Relaxed crystal structures

Cd2SiO4 (Fddd), relaxed in r2SCAN:
{"group": "Fddd", "origin": 2, "cell": {"a": 6.013, "b": 9.815, "c": 11.871}, "sites": [["Cd", "16f", 0.125, 0.4407, 0.125], ["Si", "8a", 0.125, 0.125, 0.125], ["O", "32h", 0.0306, 0.2709, 0.4488]]}

Na2BaSi2O6 (P21), relaxed in r2SCAN:
{"group": "P2_1", "cell": {"a": 5.708, "b": 4.77, "c": 11.366, "beta": 91.47}, "sites": [["Na", "2a", 0.1818, -0.0022, 0.4851], ["Na", "2a", 0.3006, 0.5, 0.3211], ["Ba", "2a", 0.2518, 1.0121, 0.0971], ["Si", "2a", 0.2206, 0.9488, 0.8042], ["Si", "2a", 0.3218, 0.4567, 0.652], ["O", "2a", 0.0128, 0.5282, 0.1276], ["O", "2a", 0.1739, 0.6247, 0.7549], ["O", "2a", 0.2248, 0.5182, 0.5214], ["O", "2a", 0.2532, 0.1224, 0.679], ["O", "2a", 0.4024, 0.002, 0.3221], ["O", "2a", 0.4572, 0.9756, 0.8826]]}
